Hexagonal Li4CuAsF3 from first principles

The formula and the starting structure were drawn at random, so another structure may well be more stable.

Method
We optimised the atoms and lattice with plane-wave PBEsol in VASP, keeping the symmetry. For comparison we relaxed it with the machine-learned potential PET-MAD-S 1.6.

Computing times, on virtual CPUs of a shared server
Method | k-points | One run
PBEsol (VASP) | 7×7×6 | 5.7 min on 1 CPU
PET-MAD-S 1.6 | n/a | under 1 s on 1 CPU
One run is the wall time to compute the 9-atom cell from scratch, at fixed geometry with those k-points, plus any analysis of its bands, orbitals and charges, which differs between methods.

The density of states is a broadened average over interpolated bands, and can be 20% or more from the value at the Fermi level itself. The k-mesh alone can make changes of about 3% in the density of states, so its trend here is hardly resolved.

Structure
The crystal is hexagonal (P6/mmm). Its primitive cell in extended XYZ format, in Å:
9
Lattice="0 2.5813 -4.4709 0 2.5813 4.4709 4.9217 0 0" pbc="T T T"
Li 3.56 2.581 1.49
Li 3.56 2.581 -1.49
Li 1.361 2.581 1.49
Li 1.361 2.581 -1.49
F 2.461 1.291 2.235
F 2.461 2.581 0
F 2.461 1.291 -2.235
Cu 2.461 0 0
As 0 0 0

Properties
Property | Method and value
Formation energy (eV/atom) | PBEsol gives −1.649, PET-MAD-S 1.6 gives −1.806
Volume per atom (Å³) | PBEsol gives 12.62, PET-MAD-S 1.6 gives 12.73
Bulk modulus (GPa) | PET-MAD-S 1.6 gives 43
Density of states at E_F (states/eV per atom) | PBEsol gives 0.45

It has no band gap in PBEsol, and the states at the Fermi level are mainly Cu d and As p.

Stability
At 0 K, PET-MAD-S 1.6 finds it unstable, with imaginary vibration in a supercell of 72 atoms (down to 51i cm⁻¹).